Relaxed surfaces of Sc2SnO2 (I4/mmm)

Miller indices refer to the conventional cell with roughly a = 3.6 Å, c = 13.4 Å. A slab's termination, or an adsorbate's site, needn't be the most stable one. Unless it was free, the lattice is the bulk crystal's, which may come from another functional.

A (103) slab (6 O, 6 Sc and 3 Sn atoms), relaxed in RPBE:
15
Lattice="3.6367 0 0 -1.8184 8.7057 0 0 0 21.9855" pbc="T T F"
O 1.818 2.572 7.26
Sc 0 3.341 7.93
Sc 1.818 0.71 8.268
Sn 1.818 6.154 8.342
O 0 1.466 8.791
O 1.818 0.369 10.273
Sc 0 1.188 10.919
Sn 1.818 4.148 10.993
Sc 0 7.108 11.067
O 1.818 7.927 11.712
O 0 6.83 13.194
Sn 1.818 2.142 13.644
Sc 1.818 7.586 13.718
Sc 0 4.955 14.056
O 1.818 5.724 14.725

A (103) slab with H added as an adsorbate (1 H, 12 O, 12 Sc and 6 Sn atoms), relaxed in RPBE with the first 18 atoms held:
31
Lattice="7.2735 0 0 -1.8184 8.7057 0 0 0 21.9855" pbc="T T F"
O 1.818 2.572 6.01
O 5.455 2.572 6.01
Sc 0 3.341 6.68
Sc 3.637 3.341 6.68
Sc 1.818 0.71 7.018
Sc 5.455 0.71 7.018
Sn 1.818 6.154 7.092
Sn 5.455 6.154 7.092
O 0 1.466 7.541
O 3.637 1.466 7.541
O 1.818 0.369 9.023
O 5.455 0.369 9.023
Sc 0 1.188 9.669
Sc 3.637 1.188 9.669
Sn 1.818 4.148 9.743
Sn 5.455 4.148 9.743
Sc 0 7.108 9.817
Sc 3.637 7.108 9.817
O 1.804 7.911 10.495
O 5.471 7.952 10.527
O 0.003 6.547 11.798
O 3.634 6.874 12.061
Sn 2.025 2.291 12.204
Sn 5.14 2.222 12.301
Sc 1.677 7.504 12.539
Sc 5.606 7.464 12.553
Sc 0.011 4.833 12.876
Sc 3.632 5.012 12.879
O 5.504 5.645 13.537
O 1.77 5.66 13.543
H -0.027 8.276 13.576

A (103) slab with H added as an adsorbate (1 H, 12 O, 12 Sc and 6 Sn atoms), relaxed in RPBE with the first 18 atoms held:
31
Lattice="7.2735 0 0 -1.8184 8.7057 0 0 0 21.9855" pbc="T T F"
O 1.818 2.572 6.01
O 5.455 2.572 6.01
Sc 0 3.341 6.68
Sc 3.637 3.341 6.68
Sc 1.818 0.71 7.018
Sc 5.455 0.71 7.018
Sn 1.818 6.154 7.092
Sn 5.455 6.154 7.092
O 0 1.466 7.541
O 3.637 1.466 7.541
O 1.818 0.369 9.023
O 5.455 0.369 9.023
Sc 0 1.188 9.669
Sc 3.637 1.188 9.669
Sn 1.818 4.148 9.743
Sn 5.455 4.148 9.743
Sc 0 7.108 9.817
Sc 3.637 7.108 9.817
O 1.835 7.917 10.497
O 5.438 7.951 10.521
O 3.639 6.555 11.815
O -0.003 6.865 12.029
Sn 5.288 2.294 12.207
Sn 2.139 2.21 12.316
Sc 1.955 7.527 12.535
Sc 5.306 7.492 12.552
Sc 0.005 5.024 12.844
Sc 3.624 4.891 12.985
O 1.818 5.698 13.566
O 5.452 5.684 13.569
H 3.654 8.277 13.592

A (103) slab with OH added as an adsorbate (1 H, 13 O, 12 Sc and 6 Sn atoms), relaxed in RPBE with the first 18 atoms held:
32
Lattice="7.2735 0 0 -1.8184 8.7057 0 0 0 21.9855" pbc="T T F"
O 1.818 2.572 6.01
O 5.455 2.572 6.01
Sc 0 3.341 6.68
Sc 3.637 3.341 6.68
Sc 1.818 0.71 7.018
Sc 5.455 0.71 7.018
Sn 1.818 6.154 7.092
Sn 5.455 6.154 7.092
O 0 1.466 7.541
O 3.637 1.466 7.541
O 1.818 0.369 9.023
O 5.455 0.369 9.023
Sc 0 1.188 9.669
Sc 3.637 1.188 9.669
Sn 1.818 4.148 9.743
Sn 5.455 4.148 9.743
Sc 0 7.108 9.817
Sc 3.637 7.108 9.817
O 1.798 7.907 10.516
O 5.477 7.953 10.552
O 0.003 6.482 11.785
Sn 2.048 2.35 12.127
O 3.634 6.856 12.087
Sn 5.145 2.207 12.294
Sc 1.669 7.446 12.565
Sc 5.606 7.406 12.576
Sc 0.008 4.776 12.861
Sc 3.632 4.975 12.876
O 1.768 5.603 13.545
O 5.503 5.581 13.538
O -0.037 8.228 13.712
H 1.785 0.348 14.217

A (103) slab (12 O, 12 Sc and 6 Sn atoms), relaxed in RPBE with the first 18 atoms held:
30
Lattice="7.2735 0 0 -1.8184 8.7057 0 0 0 21.9855" pbc="T T F"
O 1.818 2.572 6.01
O 5.455 2.572 6.01
Sc 0 3.341 6.68
Sc 3.637 3.341 6.68
Sc 1.818 0.71 7.018
Sc 5.455 0.71 7.018
Sn 1.818 6.154 7.092
Sn 5.455 6.154 7.092
O 0 1.466 7.541
O 3.637 1.466 7.541
O 1.818 0.369 9.023
O 5.455 0.369 9.023
Sc 0 1.188 9.669
Sc 3.637 1.188 9.669
Sn 1.818 4.148 9.743
Sn 5.455 4.148 9.743
Sc 0 7.108 9.817
Sc 3.637 7.108 9.817
O 1.819 7.914 10.452
O 5.454 7.944 10.479
O 0 6.822 11.942
O 3.638 6.825 11.953
Sn 2.054 2.122 12.433
Sn 5.197 2.119 12.44
Sc 1.82 7.603 12.463
Sc 5.455 7.565 12.482
Sc 0.011 4.961 12.805
Sc 3.628 4.954 12.844
O 1.804 5.728 13.49
O 5.471 5.723 13.49

A (001) slab (8 O, 8 Sc and 4 Sn atoms), relaxed in r2SCAN+rVV10 with the first 8 atoms held:
20
Lattice="5.0439 0 0 0 5.0439 0 0 0 25.8659" pbc="T T F"
O 1.261 1.261 10.767
O 3.783 1.261 10.767
O 1.261 3.783 10.767
O 3.783 3.783 10.767
Sc 0 0 11.782
Sc 2.522 2.522 11.782
Sn 2.522 0 14.084
Sn 0 2.522 14.084
Sn 0.017 0.412 7.357
Sn 2.539 2.11 7.357
Sc 2.522 0.007 9.768
Sc 0 2.515 9.768
Sc 5.043 0 16.185
Sc 2.521 2.522 16.185
O 1.26 1.261 17.32
O 3.782 1.261 17.32
O 1.26 3.783 17.32
O 3.782 3.783 17.32
Sc 2.521 0 18.188
Sc 5.043 2.522 18.188
